Relaxed structures from a DFT study of benzotriazole adsorbed on Mo(110), with half a layer of O in threefold hollows (2×1)

They can include metastable forms and reference structures, such as a clean host or a free molecule. Learned potentials proposed many of the starting structures, and made any amorphous part.

A slab (C6H5Mo64N3O8), relaxed in r2SCAN+rVV10 with the first 32 atoms held:
86
Lattice="10.8912 0 0 -3.6304 10.2683 0 0 0 29" pbc="T T F"
Mo 0.908 1.284 5
Mo 3.63 1.284 5
Mo 6.353 1.284 5
Mo 9.076 1.284 5
Mo 0 3.851 5
Mo 2.723 3.851 5
Mo 5.446 3.851 5
Mo 8.168 3.851 5
Mo -0.908 6.418 5
Mo 1.815 6.418 5
Mo 4.538 6.418 5
Mo 7.261 6.418 5
Mo -1.815 8.985 5
Mo 0.908 8.985 5
Mo 3.63 8.985 5
Mo 6.353 8.985 5
Mo 0 0 7.223
Mo 2.723 0 7.223
Mo 5.446 0 7.223
Mo 8.168 0 7.223
Mo -0.908 2.567 7.223
Mo 1.815 2.567 7.223
Mo 4.538 2.567 7.223
Mo 7.261 2.567 7.223
Mo -1.815 5.134 7.223
Mo 0.908 5.134 7.223
Mo 3.63 5.134 7.223
Mo 6.353 5.134 7.223
Mo -2.723 7.701 7.223
Mo 0 7.701 7.223
Mo 2.723 7.701 7.223
Mo 5.446 7.701 7.223
Mo 3.606 1.3 9.448
Mo 9.054 1.297 9.417
Mo 8.149 3.863 9.422
Mo 1.804 6.426 9.43
Mo 7.246 6.439 9.425
Mo 0.896 9.001 9.431
Mo 6.337 9.007 9.413
Mo 0.892 1.279 9.458
Mo 6.335 1.301 9.493
Mo 0 3.849 9.479
Mo 2.715 3.861 9.467
Mo 5.428 3.874 9.509
Mo -0.913 6.425 9.478
Mo 4.547 6.446 9.458
Mo -1.818 8.988 9.48
Mo 3.625 8.993 9.481
Mo 5.338 0.09 11.649
Mo 10.781 0.096 11.599
Mo 9.883 2.652 11.618
Mo 8.951 5.217 11.622
Mo 2.618 7.753 11.636
Mo 8.065 7.783 11.626
Mo 1.822 2.539 11.739
Mo 7.288 2.534 11.689
Mo 4.457 2.57 11.709
Mo 0.884 5.109 11.685
Mo 6.362 5.098 11.683
Mo 3.476 5.226 11.703
Mo 0.022 7.666 11.695
Mo 5.468 7.676 11.667
Mo -0.908 10.218 11.679
Mo 4.555 10.234 11.689
O 1.286 0.84 12.828
O 6.773 0.901 12.826
O 0.365 3.49 12.826
O -0.524 6.049 12.816
O -1.415 8.601 12.819
O 4.023 8.607 12.803
O 5.937 3.463 12.856
O 5.058 6.119 12.862
N 3.093 2.874 13.535
N 3.442 4.184 13.541
H 2.81 0.265 14.716
C 3.476 2.322 14.748
N 4.051 4.458 14.704
H 4.627 5.296 14.683
C 3.341 1.035 15.258
C 4.137 3.329 15.473
C 3.912 0.797 16.5
C 4.706 3.091 16.716
H 0.205 10.076 16.931
C 4.585 1.8 17.21
H 5.225 3.867 17.262
H 5.021 1.563 18.172

A slab (C6H5Mo64N3O8), relaxed in r2SCAN+rVV10 with the first 32 atoms held:
86
Lattice="10.8912 0 0 -3.6304 10.2683 0 0 0 29" pbc="T T F"
Mo 0.908 1.284 5
Mo 3.63 1.284 5
Mo 6.353 1.284 5
Mo 9.076 1.284 5
Mo 0 3.851 5
Mo 2.723 3.851 5
Mo 5.446 3.851 5
Mo 8.168 3.851 5
Mo -0.908 6.418 5
Mo 1.815 6.418 5
Mo 4.538 6.418 5
Mo 7.261 6.418 5
Mo -1.815 8.985 5
Mo 0.908 8.985 5
Mo 3.63 8.985 5
Mo 6.353 8.985 5
Mo 0 0 7.223
Mo 2.723 0 7.223
Mo 5.446 0 7.223
Mo 8.168 0 7.223
Mo -0.908 2.567 7.223
Mo 1.815 2.567 7.223
Mo 4.538 2.567 7.223
Mo 7.261 2.567 7.223
Mo -1.815 5.134 7.223
Mo 0.908 5.134 7.223
Mo 3.63 5.134 7.223
Mo 6.353 5.134 7.223
Mo -2.723 7.701 7.223
Mo 0 7.701 7.223
Mo 2.723 7.701 7.223
Mo 5.446 7.701 7.223
Mo 3.619 1.296 9.431
Mo 9.061 1.311 9.416
Mo 2.701 3.861 9.436
Mo 8.144 3.868 9.421
Mo 7.238 6.433 9.425
Mo 0.895 8.988 9.428
Mo 3.645 9.018 9.448
Mo 6.337 9.005 9.427
Mo 0.901 1.284 9.479
Mo 6.35 1.293 9.478
Mo -0.015 3.844 9.457
Mo 5.431 3.867 9.487
Mo -0.919 6.418 9.475
Mo 1.817 6.434 9.465
Mo 4.516 6.442 9.518
Mo -1.819 8.989 9.48
Mo 5.347 0.025 11.631
Mo 10.787 0.084 11.622
Mo 4.418 2.666 11.639
Mo 9.875 2.672 11.608
Mo 8.967 5.229 11.616
Mo 8.046 7.784 11.628
Mo 1.808 2.512 11.682
Mo 7.275 2.539 11.689
Mo 0.886 5.094 11.692
Mo 3.533 5.088 11.739
Mo 6.354 5.113 11.691
Mo -0.022 7.677 11.684
Mo 5.444 7.665 11.691
Mo 2.573 7.817 11.72
Mo -0.885 10.231 11.7
Mo 4.56 10.249 11.666
O 1.302 0.892 12.816
O 6.727 0.909 12.796
O 5.863 3.474 12.821
O -0.526 6.046 12.821
O -1.434 8.615 12.819
O 4.14 8.7 12.841
O 0.401 3.416 12.855
O 4.982 6.047 12.852
N 2.206 5.534 13.41
N 2.232 6.889 13.582
H 1.515 4.084 14.631
N 2.074 4.934 14.661
C 2.089 7.158 14.913
H 2.199 9.308 15.05
C 1.923 5.934 15.591
C 2.053 8.377 15.584
C 1.83 8.33 16.95
C 1.688 5.892 16.958
H 1.549 4.956 17.481
H 1.795 9.253 17.514
C 1.643 7.112 17.621
H 1.461 7.122 18.688

A slab (C6H5Mo64N3O8), relaxed in r2SCAN+rVV10 with the first 32 atoms held:
86
Lattice="10.8912 0 0 -3.6304 10.2683 0 0 0 29" pbc="T T F"
Mo 0.908 1.284 5
Mo 3.63 1.284 5
Mo 6.353 1.284 5
Mo 9.076 1.284 5
Mo 0 3.851 5
Mo 2.723 3.851 5
Mo 5.446 3.851 5
Mo 8.168 3.851 5
Mo -0.908 6.418 5
Mo 1.815 6.418 5
Mo 4.538 6.418 5
Mo 7.261 6.418 5
Mo -1.815 8.985 5
Mo 0.908 8.985 5
Mo 3.63 8.985 5
Mo 6.353 8.985 5
Mo 0 0 7.223
Mo 2.723 0 7.223
Mo 5.446 0 7.223
Mo 8.168 0 7.223
Mo -0.908 2.567 7.223
Mo 1.815 2.567 7.223
Mo 4.538 2.567 7.223
Mo 7.261 2.567 7.223
Mo -1.815 5.134 7.223
Mo 0.908 5.134 7.223
Mo 3.63 5.134 7.223
Mo 6.353 5.134 7.223
Mo -2.723 7.701 7.223
Mo 0 7.701 7.223
Mo 2.723 7.701 7.223
Mo 5.446 7.701 7.223
Mo 3.608 1.293 9.435
Mo 9.052 1.301 9.421
Mo 8.146 3.866 9.425
Mo 1.803 6.421 9.429
Mo 7.245 6.438 9.427
Mo 4.552 6.451 9.449
Mo 0.897 8.997 9.431
Mo 6.339 9.012 9.416
Mo 0.893 1.277 9.457
Mo 6.34 1.3 9.486
Mo -0.011 3.851 9.476
Mo 2.724 3.867 9.466
Mo 5.424 3.875 9.517
Mo -0.911 6.422 9.48
Mo -1.821 8.985 9.479
Mo 3.627 8.994 9.478
Mo 5.327 0.098 11.638
Mo 10.784 0.105 11.608
Mo 9.876 2.661 11.616
Mo 8.953 5.217 11.627
Mo 2.624 7.726 11.632
Mo 8.064 7.785 11.622
Mo 1.794 2.528 11.695
Mo 4.444 2.522 11.732
Mo 7.263 2.545 11.69
Mo 0.886 5.111 11.686
Mo 6.352 5.098 11.692
Mo 3.481 5.249 11.723
Mo 0.023 7.664 11.7
Mo 5.468 7.682 11.666
Mo -0.914 10.213 11.681
Mo 4.553 10.24 11.689
O 6.771 0.906 12.821
O 0.381 3.481 12.822
O -0.527 6.048 12.819
O 5.05 6.133 12.843
O -1.42 8.594 12.816
O 4.006 8.61 12.796
O 1.31 0.849 12.855
O 5.891 3.478 12.851
N 3.115 2.961 13.405
N 3.17 4.314 13.587
H 2.463 1.507 14.644
N 3.03 2.351 14.653
C 3.115 4.57 14.928
H 3.291 6.714 15.084
C 2.961 3.34 15.601
C 3.155 5.78 15.615
C 2.816 3.286 16.98
C 3.021 5.719 16.992
H 2.689 2.346 17.5
H 3.049 6.635 17.568
C 2.847 4.497 17.659
H 2.737 4.497 18.736

A slab (C6H5Mo64N3O8), relaxed in rev-vdW-DF2 with the first 32 atoms held:
86
Lattice="10.9054 0 0 -3.6351 10.2817 0 0 0 29.0377" pbc="T T F"
Mo 0.909 1.286 5.007
Mo 3.635 1.286 5.007
Mo 6.361 1.286 5.007
Mo 9.088 1.286 5.007
Mo 0 3.856 5.007
Mo 2.727 3.856 5.007
Mo 5.453 3.856 5.007
Mo 8.179 3.856 5.007
Mo -0.909 6.426 5.007
Mo 1.817 6.426 5.007
Mo 4.544 6.426 5.007
Mo 7.27 6.426 5.007
Mo -1.817 8.997 5.007
Mo 0.909 8.997 5.007
Mo 3.635 8.997 5.007
Mo 6.361 8.997 5.007
Mo 0 0 7.232
Mo 2.727 0 7.232
Mo 5.453 0 7.232
Mo 8.179 0 7.232
Mo -0.909 2.57 7.232
Mo 1.817 2.57 7.232
Mo 4.544 2.57 7.232
Mo 7.27 2.57 7.232
Mo -1.817 5.141 7.232
Mo 0.909 5.141 7.232
Mo 3.635 5.141 7.232
Mo 6.361 5.141 7.232
Mo -2.727 7.711 7.232
Mo 0 7.711 7.232
Mo 2.727 7.711 7.232
Mo 5.453 7.711 7.232
Mo 9.064 1.299 9.429
Mo 8.158 3.869 9.433
Mo 1.806 6.434 9.442
Mo 7.255 6.448 9.435
Mo 0.895 9.013 9.442
Mo 6.343 9.02 9.422
Mo 0.894 1.282 9.471
Mo 3.608 1.301 9.457
Mo 6.341 1.302 9.505
Mo 0 3.852 9.492
Mo 2.717 3.867 9.48
Mo 5.434 3.88 9.518
Mo -0.914 6.432 9.491
Mo 4.552 6.453 9.469
Mo -1.822 8.999 9.49
Mo 3.627 9.005 9.494
Mo 10.79 0.099 11.615
Mo 9.891 2.661 11.634
Mo 8.96 5.231 11.636
Mo 8.071 7.801 11.639
Mo 5.343 0.092 11.665
Mo 7.29 2.542 11.699
Mo 4.462 2.577 11.717
Mo 0.88 5.118 11.699
Mo 6.363 5.111 11.691
Mo 3.482 5.236 11.724
Mo 0.015 7.681 11.706
Mo 5.466 7.693 11.676
Mo 2.618 7.771 11.652
Mo -0.918 10.236 11.687
Mo 4.554 10.253 11.699
Mo 1.818 2.547 11.758
O -0.52 6.058 12.84
O -1.411 8.615 12.843
O 4.035 8.621 12.828
O 1.285 0.843 12.851
O 6.786 0.905 12.85
O 0.364 3.495 12.854
O 5.946 3.474 12.876
O 5.07 6.133 12.886
N 3.107 2.877 13.547
N 3.437 4.202 13.566
H 2.851 0.244 14.72
N 4.047 4.474 14.738
H 4.629 5.32 14.715
C 3.497 2.319 14.765
C 3.38 1.022 15.268
C 4.151 3.333 15.498
C 3.969 0.778 16.507
C 4.739 3.088 16.736
H 0.273 10.057 16.93
C 4.64 1.786 17.222
H 5.257 3.871 17.289
H 5.094 1.543 18.183

A slab (C6H5Mo64N3O8), relaxed in vdW-DF2 with the first 32 atoms held:
86
Lattice="11.1831 0 0 -3.7277 10.5435 0 0 0 29.7772" pbc="T T F"
Mo 0.932 1.318 5.134
Mo 3.727 1.318 5.134
Mo 6.523 1.318 5.134
Mo 9.319 1.318 5.134
Mo 0 3.954 5.134
Mo 2.796 3.954 5.134
Mo 5.592 3.954 5.134
Mo 8.387 3.954 5.134
Mo -0.932 6.59 5.134
Mo 1.864 6.59 5.134
Mo 4.66 6.59 5.134
Mo 7.456 6.59 5.134
Mo -1.864 9.226 5.134
Mo 0.932 9.226 5.134
Mo 3.727 9.226 5.134
Mo 6.523 9.226 5.134
Mo 0 0 7.417
Mo 2.796 0 7.417
Mo 5.592 0 7.417
Mo 8.387 0 7.417
Mo -0.932 2.636 7.417
Mo 1.864 2.636 7.417
Mo 4.66 2.636 7.417
Mo 7.456 2.636 7.417
Mo -1.864 5.272 7.417
Mo 0.932 5.272 7.417
Mo 3.727 5.272 7.417
Mo 6.523 5.272 7.417
Mo -2.796 7.907 7.417
Mo 0 7.907 7.417
Mo 2.796 7.907 7.417
Mo 5.592 7.907 7.417
Mo 0.921 1.316 9.714
Mo 3.698 1.334 9.695
Mo 6.505 1.337 9.749
Mo 9.294 1.334 9.669
Mo 0.005 3.95 9.736
Mo 2.79 3.97 9.729
Mo 8.367 3.968 9.674
Mo -0.935 6.597 9.732
Mo 1.852 6.599 9.68
Mo 4.67 6.616 9.717
Mo 7.439 6.615 9.674
Mo -1.864 9.228 9.734
Mo 0.921 9.243 9.686
Mo 3.726 9.234 9.738
Mo 6.506 9.252 9.662
Mo 5.575 3.977 9.763
Mo 11.051 0.102 11.912
Mo 10.128 2.722 11.931
Mo 9.168 5.364 11.932
Mo 8.266 7.999 11.935
Mo 5.461 0.106 11.96
Mo 4.566 2.621 12.006
Mo 7.499 2.596 12.003
Mo 0.911 5.24 11.994
Mo 6.546 5.23 11.995
Mo 3.541 5.383 12.032
Mo 0.036 7.867 12.009
Mo 2.677 7.947 11.955
Mo 5.631 7.881 11.981
Mo -0.925 10.486 11.991
Mo 4.688 10.501 12.003
Mo 1.884 2.603 12.06
O 0.366 3.573 13.146
O -0.538 6.201 13.137
O -1.449 8.823 13.141
O 4.127 8.827 13.125
O 1.318 0.854 13.15
O 6.961 0.915 13.15
O 6.085 3.55 13.166
O 5.214 6.285 13.189
N 3.515 4.329 13.947
N 3.164 3.005 13.962
N 4.114 4.629 15.135
H 4.689 5.469 15.123
H 2.845 0.418 15.205
C 3.524 2.478 15.206
C 3.367 1.194 15.746
C 4.178 3.504 15.934
C 3.908 0.974 17.013
C 4.719 3.282 17.204
H 0.085 10.538 17.463
C 4.577 1.995 17.726
H 5.227 4.065 17.75
H 4.986 1.774 18.702
